Relaxed point defects in SrAl2O4 (P63)

Each is one defect in a periodic cell, named by the atoms that it adds and removes. Nearby atoms may have rearranged, and its site needn't be the most stable one. Unless it was free, the lattice is the bulk crystal's, which may come from another functional.

One interstitial S atom (Al36O72SSr18, charge +1, atomic moments summing to 0.8 μB), loosely relaxed in r2SCAN:
127
Lattice="8.9048 0 -8.4006 -4.4524 7.7118 -8.4006 4.4524 7.7118 8.4006" pbc="T T T"
Sr 4.445 7.71 -12.58
Al -1.451 7.581 -10.972
Al 2.893 5.23 -10.857
Al 3.182 10.31 -10.905
Al 7.352 12.971 -10.879
Al 7.6 2.6 -10.846
O 4.516 5.905 -10.795
Al 7.431 7.606 -10.779
O 0.087 8.406 -10.78
O 6.017 8.65 -10.759
O 2.969 8.579 -10.709
O 6.093 3.454 -10.566
O 7.395 11.246 -10.548
Al 5.827 5.094 -9.977
Al 1.56 7.819 -10.012
Al 6.079 10.215 -9.98
O 4.508 10.995 -9.986
O 1.723 6.084 -9.874
O 7.246 6.113 -9.883
S -1.98 8.132 -8.478
Sr 4.447 7.692 -8.414
O 1.6 8.423 -8.366
O 5.23 4.891 -8.342
O 6.504 9.83 -8.325
Sr 4.463 12.84 -8.267
Sr 0.082 5.075 -8.244
Sr 8.879 5.22 -8.246
O 8.824 1.773 -6.654
Al 5.771 5.128 -6.696
Al 1.522 7.839 -6.717
Al 6.005 10.13 -6.68
O 2.908 6.774 -6.555
O 6.03 6.857 -6.575
O 4.381 9.467 -6.56
O 7.289 14.461 -6.466
O 7.275 4.248 -6.398
O 0.023 6.939 -6.43
O 8.955 7.012 -6.381
O 2.802 11.936 -6.423
O 5.969 11.868 -6.382
O 1.597 4.158 -6.346
O -2.953 6.758 -6.146
Al 7.512 2.599 -5.822
Al 2.879 5.223 -5.76
Al 7.4 7.59 -5.779
O 1.601 9.303 -5.755
Al 3.041 10.302 -5.805
O 8.838 12.056 -5.813
Al 7.283 12.86 -5.76
O 6.069 1.616 -5.724
O 4.466 4.494 -5.717
Al -1.461 7.568 -5.693
O -1.705 9.31 -5.742
O 7.201 9.325 -5.682
Sr 0.033 5.134 -4.368
Sr 8.87 5.124 -4.361
Sr 4.442 12.796 -4.411
O 8.122 2.779 -4.184
Sr 4.464 7.761 -4.211
O 3.589 10.516 -4.152
Sr 4.476 2.627 -4.079
O 2.417 5.602 -4.108
O 7.293 6.97 -4.143
O 6.842 13.191 -4.104
O -1.252 7.137 -4.028
Sr 0.017 10.214 -4.018
Sr 8.871 10.272 -4.038
O 1.668 1.042 -2.462
Al 2.907 5.353 -2.45
Al 7.364 7.557 -2.498
Al 3.141 10.327 -2.473
O 4.541 5.974 -2.367
O 5.999 8.647 -2.36
O 0.063 13.676 -2.35
O 2.895 8.599 -2.314
O 11.828 8.578 -2.264
O 6.132 3.484 -2.185
O 8.875 8.422 -2.218
O 2.931 3.61 -2.118
O 1.664 11.23 -2.131
O 7.376 11.217 -2.103
O -0.028 8.517 -1.953
Al 1.593 2.598 -1.688
Al 5.859 5.132 -1.591
Al 10.39 7.839 -1.576
Al 6.053 10.192 -1.559
O 4.485 10.971 -1.553
Al 1.395 12.867 -1.559
O 0.021 3.271 -1.487
O 7.301 6.114 -1.511
Al 1.54 7.897 -1.469
O 2.856 13.882 -1.488
O 10.674 6.112 -1.44
O 1.719 6.151 -1.433
Sr 4.606 2.627 -0.199
Sr 0.014 10.343 -0.079
Sr 8.893 10.293 -0.141
O 2.102 2.134 0.048
O 5.265 4.925 0.05
Sr 12.969 7.482 -0.016
Sr 4.445 7.716 0.029
O 10.441 8.389 0.095
O 6.477 9.802 0.1
O 0.836 12.744 0.101
O 1.706 8.514 0.166
Al 5.753 5.114 1.722
Al 1.518 2.448 1.781
Al 10.376 7.845 1.762
Al 1.575 7.871 1.787
Al 6.041 10.127 1.763
Al 1.306 12.798 1.793
O 2.939 6.77 1.91
O 5.965 6.849 1.881
O 4.419 9.472 1.907
O 1.571 4.175 1.968
O 8.895 6.953 2.035
O 2.812 11.914 2.032
Al 2.868 5.185 2.635
Al 7.365 7.558 2.64
O 4.445 4.428 2.676
O 7.236 9.301 2.743
Al 3.095 10.305 2.684
O 1.691 9.27 2.834
Sr 4.434 7.713 4.157
O 2.373 5.536 4.282
O 7.249 6.888 4.258
O 3.71 10.533 4.316

One interstitial S atom (Al36O72SSr18, charge +3, atomic moments summing to 0.8 μB), loosely relaxed in r2SCAN:
127
Lattice="8.9048 0 -8.4006 -4.4524 7.7118 -8.4006 4.4524 7.7118 8.4006" pbc="T T T"
Sr 4.292 7.64 -12.554
Al 7.531 2.59 -10.859
Al 2.78 5.261 -10.857
Al 7.262 7.537 -10.874
O 2.521 8.681 -10.875
O 5.864 8.608 -10.811
Al 2.916 10.402 -10.778
O 4.379 5.957 -10.651
O 6.033 3.45 -10.544
O 7.311 11.169 -10.478
Al 5.956 10.156 -10.008
O 4.396 10.942 -10.041
Al 5.725 5.077 -9.932
O 1.512 6.106 -9.938
O 7.155 6.086 -9.904
Al 1.484 7.825 -9.816
O -0.461 8.38 -9.785
S -1.325 8.147 -8.465
Sr 8.813 10.246 -8.486
O 6.317 9.753 -8.353
Sr 4.452 12.844 -8.351
O 5.158 4.83 -8.296
Sr 8.885 5.18 -8.273
Sr 4.569 7.705 -8.315
O 1.683 8.452 -8.224
Sr 0.498 10.641 -7.805
Al 5.836 5.133 -6.716
O -2.748 6.925 -6.727
O 6.16 6.857 -6.694
Al 6.063 10.145 -6.671
Al 1.638 7.824 -6.577
O 7.36 4.279 -6.514
O 3.037 6.794 -6.492
O 2.86 11.87 -6.456
O 7.418 14.521 -6.529
O 1.652 4.209 -6.394
O 6.083 11.899 -6.43
O 8.954 1.868 -6.283
O 0.141 6.931 -6.281
O 9.037 6.915 -6.26
O 4.507 9.434 -6.288
O 6.066 1.67 -6.002
Al 7.477 7.627 -5.852
O -1.472 9.311 -5.898
O 7.467 9.387 -5.933
Al 7.469 2.699 -5.791
Al 2.963 5.204 -5.761
Al 7.359 12.93 -5.791
Al -1.423 7.551 -5.743
O 1.673 9.344 -5.689
Al 3.142 10.318 -5.656
O 8.983 12.29 -5.732
O 4.594 4.573 -5.607
Sr 4.502 12.908 -4.418
Sr 0.089 5.217 -4.272
O 7.162 7.167 -4.202
Sr 4.461 7.587 -4.175
Sr 4.656 2.65 -4.069
O -0.783 2.947 -4.073
O 7.475 3.088 -4.077
Sr 8.714 5.241 -4.051
O 2.497 5.609 -4.124
O -1.665 6.983 -4.139
Sr 8.917 10.333 -4.086
O 6.886 13.304 -4.143
Sr -0.019 10.277 -3.976
O 3.565 10.705 -4.016
Al 11.67 5.106 -2.664
Al 2.869 15.206 -2.684
O 1.515 0.851 -2.59
Al 2.841 5.246 -2.453
Al 7.303 7.62 -2.528
O 11.726 8.559 -2.468
O -0.094 13.553 -2.514
O 2.806 8.532 -2.361
Al 3.06 10.274 -2.409
O 2.802 3.489 -2.244
O -0.145 8.414 -2.156
O 8.796 8.499 -2.238
O 5.877 8.58 -2.244
O 7.205 11.241 -2.202
O 4.423 5.917 -2.139
O 1.506 11.059 -2.1
O 10.401 6.047 -1.902
O 2.724 13.666 -1.928
Al 1.532 2.423 -1.838
O 7.355 6.038 -1.766
Al 10.325 7.791 -1.766
Al 1.237 12.737 -1.699
O 5.979 3.503 -1.643
O 1.513 6.049 -1.635
Al 1.408 7.803 -1.593
Al 5.999 10.167 -1.525
O -0.029 2.977 -1.356
Al 5.841 5.251 -1.387
O 4.355 10.768 -1.332
Sr 13.089 7.535 -0.183
O 2.111 1.642 -0.083
Sr 4.296 7.875 -0.126
O 10.57 8.202 -0.085
Sr 8.955 10.187 -0.097
O 0.755 12.721 -0.009
O 1.568 8.325 0.091
O 6.533 9.8 0.101
Sr 4.492 12.68 0.189
O 5.581 5.56 0.327
O 1.995 4.038 1.371
Al 10.466 7.827 1.614
Al 1.356 12.882 1.634
Al 1.635 2.395 1.745
Al 6.102 10.176 1.748
Al 1.583 7.831 1.779
O 8.943 6.982 1.867
O 2.83 11.965 1.947
Al 5.974 5.323 2.019
O 2.997 6.777 1.97
O 4.483 9.511 1.951
Al 2.93 5.09 2.454
O 4.57 4.429 2.598
O 1.762 9.288 2.748
O 7.383 9.464 2.686
Al 3.127 10.383 2.665
Al 7.731 7.786 2.844
O 6.336 6.732 2.97
Sr 4.253 7.783 4.045
O 2.265 4.975 4.061
O 8.46 7.673 4.464

One interstitial Co atom (Al36CoO72Sr18, charge +3, atomic moments summing to 3.8 μB), relaxed in r2SCAN:
127
Lattice="8.9048 0 -8.4006 -4.4524 7.7118 -8.4006 4.4524 7.7118 8.4006" pbc="T T T"
Sr 4.405 7.621 -12.285
Al 7.297 7.608 -10.872
O -0.083 8.349 -10.864
Al 3.03 10.253 -10.826
O 6.042 3.429 -10.668
Al 2.915 5.296 -10.747
O 7.415 11.16 -10.606
O 5.963 8.615 -10.341
O 4.491 5.9 -10.246
O 4.449 11.101 -10.235
O 7.404 6.023 -10.14
Al 5.997 10.331 -9.972
Al 5.985 5.009 -9.918
O 1.582 6.054 -9.885
Al 1.236 7.756 -9.886
O 2.646 8.777 -9.92
Co -1.507 7.678 -8.423
Sr 8.784 10.34 -8.391
Sr 4.602 2.566 -8.349
Sr 4.54 7.762 -8.287
O 6.25 10.446 -8.255
Sr 4.534 12.783 -8.299
O 6.068 4.522 -8.248
Sr 8.802 5.187 -8.205
O 0.377 7.86 -8.24
Sr 0.367 4.899 -8.044
O -2.399 6.898 -6.945
O 2.696 6.696 -6.813
O 8.88 1.89 -6.706
O 6.186 6.783 -6.681
Al 5.989 5.038 -6.589
Al 1.337 7.771 -6.648
Al 6.103 10.272 -6.537
O 7.435 14.604 -6.494
O 1.649 9.444 -6.322
O 4.576 9.448 -6.23
O 6.004 1.744 -6.078
O 3.07 11.979 -6.091
O 4.444 4.472 -5.994
O -1.526 9.345 -5.966
O 7.496 9.345 -6.023
O 1.583 4.176 -5.871
O 7.395 4.263 -5.857
O 8.987 6.862 -5.877
O 6.18 11.917 -5.945
Al 3.101 10.259 -5.752
Al 7.549 2.515 -5.723
Al 2.933 5.304 -5.727
O 0.152 6.98 -5.673
Al 7.399 7.609 -5.725
Al -1.446 7.638 -5.593
O 9.094 12.483 -5.625
Al 7.439 13.089 -5.616
Sr 4.485 2.664 -4.181
Sr 4.585 12.696 -4.168
O 7.925 2.121 -4.065
O -2.103 7.151 -4.105
O 6.9 7.31 -4.073
Sr 8.984 10.345 -4.126
Sr 0.149 10.419 -4.071
O 2.884 5.81 -4.045
O 3.138 10.176 -4.011
O 7.064 13.593 -3.972
Sr 8.694 5.207 -3.897
Sr 4.432 7.839 -3.854
Sr 0.189 5.26 -3.841
O 1.545 1.076 -2.797
Al 2.822 15.333 -2.808
Al 11.735 5.131 -2.731
Al -1.337 2.611 -2.572
O 6.156 3.677 -2.592
O -0.018 13.59 -2.64
O -0.023 8.382 -2.473
O 11.789 8.573 -2.474
Al 7.315 7.703 -2.42
O 7.28 11.262 -2.385
Al 2.997 5.311 -2.346
O 8.854 8.517 -2.332
Al 3.014 10.313 -2.274
O 2.918 3.562 -2.13
O 1.59 11.277 -1.966
O 10.497 6.06 -1.909
O 5.963 8.682 -1.88
Al 1.609 2.469 -1.76
O 4.524 5.965 -1.796
Al 10.352 7.806 -1.791
O 2.834 8.64 -1.771
O 1.556 6.038 -1.662
O 7.439 6.136 -1.664
O 4.465 11.115 -1.706
Al 6.035 5.092 -1.569
Al 1.19 12.92 -1.576
O 0.017 3.152 -1.547
Al 1.324 7.769 -1.491
Al 6.058 10.381 -1.506
O 2.536 14.175 -1.409
O 2.061 1.62 -0.158
Sr 12.994 7.762 -0.155
O 10.491 8.192 -0.082
O 0.511 12.882 0.033
O 6.098 4.483 0.059
Sr 4.448 7.765 0.054
O 0.874 8.056 0.171
O 6.497 10.568 0.188
Sr 4.432 2.824 0.307
O 1.98 4.043 1.268
Al 1.616 2.359 1.5
Al 10.435 7.84 1.643
O 2.769 11.877 1.61
Al 1.365 12.908 1.563
Al 6.065 5.053 1.713
O 6.097 6.801 1.686
Al 1.402 7.781 1.827
O 2.878 6.784 1.863
O 4.509 9.54 1.903
Al 6.122 10.247 1.888
O 9.015 6.898 1.98
O 4.55 4.445 2.366
Al 2.891 5.095 2.369
Al 7.468 7.469 2.542
Al 3.107 10.414 2.538
O 7.348 9.218 2.579
O 1.724 9.336 2.566
O 2.311 5.007 4.005
Sr 4.369 7.742 3.965
O 7.255 6.729 4.138
O 3.547 10.769 4.193

One interstitial Co atom (Al36CoO72Sr18, charge +1, atomic moments summing to 2 μB), loosely relaxed in r2SCAN:
127
Lattice="8.9048 0 -8.4006 -4.4524 7.7118 -8.4006 4.4524 7.7118 8.4006" pbc="T T T"
Sr 4.407 7.711 -12.544
Al -1.544 7.602 -10.934
Al 7.343 7.557 -10.87
Al 3.137 10.316 -10.888
Al 7.321 12.972 -10.909
Al 7.589 2.61 -10.847
Al 2.867 5.282 -10.835
O 5.974 8.649 -10.767
O 4.481 5.957 -10.685
O 2.86 8.589 -10.733
O 7.349 11.242 -10.562
O 6.082 3.468 -10.534
O -0.061 8.465 -10.525
Al 6.035 10.211 -9.988
Al 5.814 5.104 -9.939
O 1.637 6.108 -9.891
O 7.242 6.117 -9.88
Al 1.491 7.852 -9.935
O 4.459 10.968 -9.941
Sr 4.481 7.706 -8.381
O 5.247 4.88 -8.297
Sr 8.896 5.164 -8.254
Co -1.86 7.758 -8.342
O 1.602 8.456 -8.292
O 6.482 9.808 -8.342
Sr 4.476 12.846 -8.272
Sr 0.123 5.054 -8.196
Al 5.79 5.125 -6.656
O -2.74 6.853 -6.698
Al 6.064 10.147 -6.679
O 8.849 1.763 -6.605
O 6.043 6.861 -6.551
Al 1.576 7.857 -6.648
O 2.947 6.766 -6.541
O 4.441 9.494 -6.516
O 7.354 14.515 -6.502
O 7.299 4.251 -6.373
O 8.965 6.969 -6.362
O 2.839 11.943 -6.395
O 6.097 11.889 -6.383
O 1.623 4.145 -6.332
O 0.098 6.952 -6.292
Al 7.534 2.601 -5.797
Al 7.425 7.596 -5.775
Al 3.098 10.318 -5.762
O 6.083 1.618 -5.72
O 4.493 4.492 -5.662
Al 2.902 5.212 -5.743
Al -1.451 7.568 -5.712
O -1.669 9.304 -5.704
O 1.676 9.301 -5.665
O 7.302 9.344 -5.732
Al 7.364 12.939 -5.749
O 8.984 12.287 -5.649
Sr 8.882 5.131 -4.378
Sr 4.526 12.789 -4.418
Sr 0.037 5.143 -4.313
Sr 4.446 7.74 -4.19
O 8.11 2.793 -4.15
O 2.426 5.595 -4.101
O -1.654 6.936 -4.11
O 7.303 6.996 -4.134
Sr 0.022 10.305 -4.051
O 3.667 10.537 -4.12
O 6.889 13.302 -4.101
O 2.952 14.587 -4.094
Sr 4.459 2.599 -4.039
Sr 8.929 10.322 -4.048
O 1.57 1.027 -2.565
Al 7.359 7.584 -2.494
Al 3.146 10.335 -2.464
Al 2.893 5.302 -2.443
O 0.028 13.675 -2.366
O 4.513 5.971 -2.331
O 2.877 8.607 -2.32
O 11.787 8.585 -2.312
O 5.978 8.655 -2.345
O 6.098 3.499 -2.174
O -0.047 8.431 -2.196
O 8.852 8.474 -2.208
O 1.669 11.258 -2.176
O 2.907 3.573 -2.088
O 7.335 11.258 -2.126
Al 1.609 2.488 -1.616
Al 5.858 5.145 -1.584
Al 10.365 7.848 -1.6
Al 1.499 7.85 -1.562
Al 6.043 10.206 -1.551
O 0.02 3.194 -1.457
O 1.661 6.11 -1.497
O 7.297 6.134 -1.513
O 10.592 6.113 -1.53
O 4.466 10.969 -1.5
Al 1.333 12.86 -1.54
O 2.711 13.991 -1.325
Sr -0.026 10.276 -0.175
Sr 4.535 2.674 -0.141
Sr 13.033 7.657 -0.064
Sr 8.903 10.292 -0.137
O 2.117 1.946 0.031
Sr 4.47 7.699 0.02
O 5.304 4.971 0.069
O 1.578 8.444 0.088
O 10.467 8.389 0.073
O 6.489 9.812 0.103
O 0.709 12.599 0.075
Al 1.576 2.384 1.694
Al 5.791 5.122 1.741
Al 1.553 7.856 1.736
Al 10.406 7.858 1.746
Al 1.349 12.825 1.685
Al 6.065 10.114 1.775
O 1.619 4.128 1.895
O 2.931 6.766 1.853
O 4.435 9.472 1.926
O 5.982 6.85 1.967
O 8.932 6.948 2.019
O 2.843 11.937 1.957
O 4.454 4.413 2.624
Al 2.873 5.171 2.574
Al 3.091 10.333 2.644
Al 7.415 7.545 2.68
O 1.688 9.288 2.741
O 7.275 9.288 2.736
Sr 4.386 7.742 4.133
O 2.394 5.508 4.23
O 3.62 10.594 4.297

One interstitial Co atom (Al36CoO72Sr18, charge -1, atomic moments summing to 1.9 μB), loosely relaxed in r2SCAN:
127
Lattice="8.9048 0 -8.4006 -4.4524 7.7118 -8.4006 4.4524 7.7118 8.4006" pbc="T T T"
Sr 4.558 7.742 -12.564
Al 2.896 5.236 -10.868
Al 3.177 10.299 -10.884
Al 7.355 12.979 -10.856
O 4.537 5.867 -10.803
Al -1.49 7.515 -10.834
Al 7.391 7.542 -10.812
O 0.092 8.358 -10.79
O 2.967 8.572 -10.682
O 6.111 3.43 -10.566
O 6.004 8.616 -10.649
O 7.347 11.242 -10.566
Al 5.848 5.069 -9.968
Al 1.549 7.815 -9.97
O 1.753 6.08 -9.851
O 7.279 6.07 -9.86
Al 6.068 10.209 -9.934
O 4.488 10.972 -9.931
Sr 4.412 7.714 -8.397
Co -1.685 8.092 -8.377
Sr 8.755 15.266 -8.388
O 5.235 4.87 -8.336
Sr -0.086 5.226 -8.281
O 1.659 8.424 -8.318
O 6.534 9.872 -8.283
Sr 8.952 5.132 -8.226
Sr 4.454 12.873 -8.233
O 8.838 1.832 -6.674
Al 5.761 5.127 -6.686
O 6.011 6.861 -6.569
Al 1.533 7.864 -6.648
Al 6.008 10.156 -6.643
O 1.579 4.211 -6.457
O 2.952 6.826 -6.504
O 4.382 9.496 -6.533
O 7.282 14.448 -6.545
O 7.267 4.266 -6.364
O 8.945 7.03 -6.419
O 5.923 11.888 -6.36
O 2.787 11.981 -6.432
O -3.106 6.744 -6.154
O 0.119 6.935 -6.161
O 8.778 12.006 -5.928
Al 7.54 2.615 -5.805
Al 2.848 5.236 -5.786
Al -1.542 7.541 -5.785
Al 7.397 7.582 -5.788
Al 3.061 10.367 -5.779
Al 7.255 12.876 -5.781
O 6.108 1.614 -5.716
O 4.443 4.509 -5.714
O 1.627 9.361 -5.731
O -1.82 9.297 -5.564
O 7.178 9.313 -5.642
Sr -0.012 5.142 -4.334
Sr 8.918 5.116 -4.331
Sr 4.453 7.718 -4.257
Sr 4.353 12.955 -4.257
O 8.135 2.78 -4.154
O 7.312 6.938 -4.16
Sr 4.445 2.574 -4.087
O 2.379 5.589 -4.133
O -1.519 7.028 -4.065
Sr 8.888 10.294 -4.061
O 3.599 10.607 -4.131
O 6.847 13.217 -4.116
Sr -0.033 10.191 -4.047
Al 2.898 5.287 -2.497
Al 7.374 7.566 -2.531
Al 3.11 10.294 -2.481
Al -1.274 2.574 -2.431
O 4.532 5.932 -2.424
O 2.902 8.548 -2.38
O 6.002 8.65 -2.422
O 8.896 8.415 -2.259
O 0.084 13.612 -2.321
O 1.576 0.934 -2.198
O 2.922 3.541 -2.232
O 6.136 3.487 -2.175
O 11.847 8.554 -2.236
O -0.032 8.428 -2.073
O 1.549 11.052 -2.145
O 7.347 11.213 -2.144
O 2.997 13.48 -2.009
Al 1.455 12.745 -1.66
Al 5.859 5.145 -1.615
Al 10.402 7.831 -1.565
Al 6.02 10.19 -1.594
Al 1.639 2.557 -1.533
O 0.038 3.256 -1.487
O 1.741 6.107 -1.455
O 7.297 6.132 -1.529
Al 1.536 7.85 -1.539
O 4.425 10.889 -1.487
O 10.64 6.096 -1.442
Sr 4.619 2.645 -0.186
Sr 0.048 10.33 -0.108
Sr 8.854 10.286 -0.14
O 5.26 4.981 0.03
Sr 4.438 7.743 0.002
O 6.472 9.745 0.036
O 1.034 12.666 0.047
O 2.197 2.444 0.141
O 10.391 8.402 0.09
O 1.684 8.484 0.096
Al 5.747 5.165 1.705
Al 1.567 7.877 1.735
Al 6.021 10.186 1.666
Al 1.569 2.486 1.781
O 5.987 6.896 1.834
Al 10.392 7.857 1.75
Al 1.292 12.785 1.778
O 2.921 6.772 1.856
O 4.416 9.505 1.862
O 8.897 6.994 2.075
O 2.799 11.946 2.136
O 1.52 4.21 2.165
Al 7.358 7.664 2.599
O 7.29 9.412 2.591
O 4.446 4.478 2.67
Al 2.865 5.233 2.671
Al 3.102 10.303 2.684
O 1.67 9.296 2.756
O 7.15 7.173 4.245
O 2.421 5.651 4.314
Sr 4.536 7.728 4.27
O 3.717 10.469 4.317

One interstitial Co atom (Al36CoO72Sr18, charge +2, atomic moments summing to 2.9 μB), relaxed in r2SCAN:
127
Lattice="8.9048 0 -8.4006 -4.4524 7.7118 -8.4006 4.4524 7.7118 8.4006" pbc="T T T"
Sr 4.471 7.696 -16.725
Sr 4.355 7.799 -12.868
O 6.286 8.758 -11.236
Al 2.862 5.254 -11.05
O 4.51 5.896 -11.124
O 2.92 8.627 -11.026
Al 3.13 10.373 -11.035
Al 7.499 2.464 -10.734
Al -1.533 7.644 -10.733
Al 7.386 13.002 -10.658
O 6.054 3.451 -10.605
O -0.013 8.52 -10.597
O 7.307 6.088 -10.351
O 7.394 11.265 -10.402
Al 5.807 5.159 -10.193
Al 1.588 7.938 -10.127
Al 6.083 10.119 -10.101
O 4.513 10.919 -10.096
O 1.755 6.193 -10.041
Sr 4.437 2.735 -8.529
O 5.182 5.164 -8.54
Sr 4.397 7.654 -8.493
O 1.892 8.682 -8.533
O 6.335 9.444 -8.504
Sr 0.137 5.076 -8.249
Sr 8.942 5.177 -8.182
Sr 4.37 12.798 -8.208
Sr 8.714 10.395 -7.985
O -0.136 7.314 -7.164
Al 1.507 7.869 -7.059
O 2.63 6.567 -6.9
Al 5.948 9.983 -6.867
O 7.068 4.119 -6.802
Al 5.673 5.17 -6.838
O 6.157 11.731 -6.829
O 8.903 1.85 -6.585
O 4.338 9.378 -6.581
O 7.296 14.454 -6.566
O 5.966 6.854 -6.511
O -2.909 6.796 -6.345
O 2.721 11.781 -6.167
O 8.911 6.859 -6.012
Al -1.41 7.651 -6.029
Al 7.507 2.695 -5.894
O 7.261 9.316 -5.889
O -1.661 9.37 -5.855
O 8.831 12.121 -5.897
Al 7.204 12.816 -5.91
O 1.468 4.141 -5.811
O 4.359 4.538 -5.827
O 6.194 1.534 -5.677
Al 2.779 5.287 -5.75
Al 7.342 7.566 -5.712
Al 3.053 10.133 -5.692
O 1.641 8.979 -5.638
O -0.779 7.068 -4.463
O 7.977 3.133 -4.269
Co 1.143 7.632 -4.252
O 6.638 12.988 -4.266
Sr 4.483 2.578 -4.161
O 2.458 6.136 -4.155
O 3.663 10.13 -4.068
Sr 8.863 10.317 -4.095
O 7.061 7.183 -4.032
Sr 4.65 7.783 -4.048
Sr -0.21 10.534 -4.028
Sr 4.194 12.804 -3.982
Sr -0.053 4.708 -3.905
Sr 9.015 5.319 -3.944
Al -1.341 7.578 -2.815
O 2.686 3.649 -2.565
O 0.272 8.37 -2.594
Al 2.886 5.396 -2.533
O 1.712 11.308 -2.454
Al 7.366 7.634 -2.377
Al 3.132 10.278 -2.406
O 4.523 5.939 -2.306
O 8.928 8.423 -2.329
O 6.052 3.457 -2.244
O 7.402 11.246 -2.228
O 1.566 0.983 -1.921
O 6.036 8.676 -1.905
O 0.068 13.655 -1.871
O 11.809 8.524 -1.806
O 2.957 8.656 -1.773
O -0.065 3.372 -1.654
O 4.492 11.149 -1.725
Al 1.551 2.704 -1.567
Al 5.892 5.084 -1.617
O 7.348 6.062 -1.599
O 10.447 6.035 -1.51
O 1.676 6.106 -1.509
Al 6.052 10.387 -1.504
Al 1.535 12.752 -1.465
O 2.949 13.796 -1.546
Al 1.464 7.841 -1.398
Al 10.274 7.773 -1.407
Sr 4.468 2.603 -0.219
O 2.049 2.879 0.093
O 5.45 4.832 0.054
Sr 4.525 7.626 0.089
O 0.822 8.171 0.152
O 9.903 8.233 0.221
O 6.44 10.577 0.188
O 1.415 12.285 0.205
Al 1.578 2.649 1.77
Al 5.778 5.031 1.755
O 2.79 6.822 1.807
Al 1.345 7.817 1.783
Al 10.301 7.768 1.849
O 4.408 9.539 1.796
Al 6.018 10.257 1.848
O 6.046 6.754 1.9
Al 1.452 12.748 1.892
O 1.448 4.285 2.39
O 8.919 6.813 2.39
O 1.529 9.403 2.491
O 4.346 4.459 2.558
O 7.292 9.285 2.553
O 2.869 11.957 2.551
Al 2.828 5.317 2.705
Al 7.358 7.547 2.73
Al 3.067 10.209 2.703
O 2.718 5.685 4.431
O 7.052 7.156 4.413
O 3.551 10.018 4.387
Sr 4.504 7.651 4.515

One interstitial Mg atom (Al36MgO72Sr18, charge +2), loosely relaxed in r2SCAN:
127
Lattice="8.9048 0 -8.4006 -4.4524 7.7118 -8.4006 4.4524 7.7118 8.4006" pbc="T T T"
Sr 4.376 7.651 -12.274
O -0.003 8.278 -10.937
Al 2.919 5.24 -10.774
Al 7.278 7.579 -10.8
Al 3.071 10.198 -10.662
O 7.399 11.16 -10.603
O 6.076 3.411 -10.528
O 4.494 5.905 -10.359
O 5.909 8.59 -10.395
O 7.371 6.026 -9.99
O 2.757 8.601 -9.996
O 4.486 11.036 -10.019
Al 5.931 5.022 -9.855
O 1.589 5.98 -9.916
Al 1.259 7.692 -9.871
Al 6.064 10.261 -9.896
Mg -1.49 7.618 -8.384
Sr 4.549 7.683 -8.284
O 0.455 7.888 -8.263
O 5.735 4.668 -8.162
Sr 8.874 5.108 -8.166
O 6.546 10.149 -8.23
Sr 4.652 12.874 -8.243
Sr 0.309 4.824 -8.134
O -2.486 6.87 -6.858
O 2.719 6.724 -6.78
Al 1.324 7.776 -6.679
O 8.882 1.923 -6.631
Al 6.117 10.232 -6.551
O 2.928 12.026 -6.552
Al 5.893 5.095 -6.482
O 6.033 6.85 -6.455
O 4.5 9.536 -6.44
O 7.469 14.606 -6.45
O 8.948 6.96 -6.33
O 1.599 9.456 -6.273
O 6.135 11.954 -6.138
O 6.041 1.743 -5.975
O 1.538 4.167 -6.006
O 7.369 4.308 -5.898
O -1.566 9.322 -5.878
Al 3.059 10.381 -5.932
Al 7.559 2.574 -5.675
O 4.425 4.562 -5.699
Al 2.841 5.307 -5.712
O 0.113 6.987 -5.713
Al 7.439 7.575 -5.689
O 7.319 9.332 -5.662
O 9.062 12.349 -5.715
Al 7.451 13.033 -5.677
Al -1.507 7.594 -5.565
Sr 4.583 12.758 -4.277
O 3.239 10.584 -4.208
Sr 4.499 2.644 -4.072
O 2.564 5.863 -4.079
Sr 4.536 7.73 -4.093
Sr 9.017 10.326 -4.07
Sr 0.143 10.366 -4.082
O 7.938 2.326 -3.97
O -2.06 7.071 -4.032
O 7.223 7.052 -4.03
O 7.068 13.473 -4.02
Sr 0.113 5.294 -3.867
Sr 8.699 5.038 -3.818
O 1.621 1.09 -2.785
Al 2.863 15.295 -2.802
Al 11.735 5.132 -2.723
O -0.028 13.581 -2.672
Al -1.311 2.618 -2.543
O 11.818 8.581 -2.451
Al 3.064 10.363 -2.484
Al 2.949 5.347 -2.439
Al 7.371 7.595 -2.381
O 4.559 6.013 -2.275
O -0.061 8.384 -2.316
O 2.865 8.63 -2.28
O 7.359 11.205 -2.314
O 6.103 3.503 -2.151
O 8.864 8.489 -2.177
O 2.91 3.604 -2.15
O 5.983 8.605 -2.03
O 1.626 11.272 -2.03
O 10.499 6.055 -1.871
O 4.501 11.039 -1.753
Al 1.646 2.466 -1.713
Al 10.411 7.805 -1.738
O 0.049 3.177 -1.556
O 1.611 6.088 -1.561
Al 1.457 7.838 -1.583
Al 6.076 10.282 -1.562
Al 1.236 12.941 -1.645
Al 5.88 5.132 -1.543
O 7.387 6.046 -1.533
O 2.572 14.128 -1.474
O 2.066 1.66 -0.129
Sr 13.088 7.765 -0.087
Sr 0.072 10.391 -0.114
Sr 4.372 7.68 -0.021
O 10.563 8.194 -0.028
Sr 9.018 10.234 -0.032
O 0.539 12.883 -0.028
O 5.256 5.016 0.07
O 1.517 8.376 0.083
O 6.472 10.384 0.148
Sr 4.423 2.828 0.282
O 2.023 4.031 1.337
Al 1.636 2.339 1.512
Al 1.358 12.896 1.534
O 2.728 11.81 1.564
Al 5.875 5.22 1.687
O 6.053 6.958 1.741
Al 10.482 7.866 1.699
Al 1.525 7.837 1.757
O 2.926 6.771 1.939
O 4.479 9.512 1.93
Al 6.1 10.203 1.863
O 9.03 6.953 2.02
Al 2.892 5.09 2.451
O 4.561 4.493 2.608
Al 7.472 7.539 2.563
O 7.375 9.283 2.63
Al 3.085 10.401 2.56
O 1.724 9.293 2.704
O 2.199 5.022 4.047
Sr 4.426 7.736 3.964
O 7.244 6.731 4.113
O 3.492 10.821 4.214
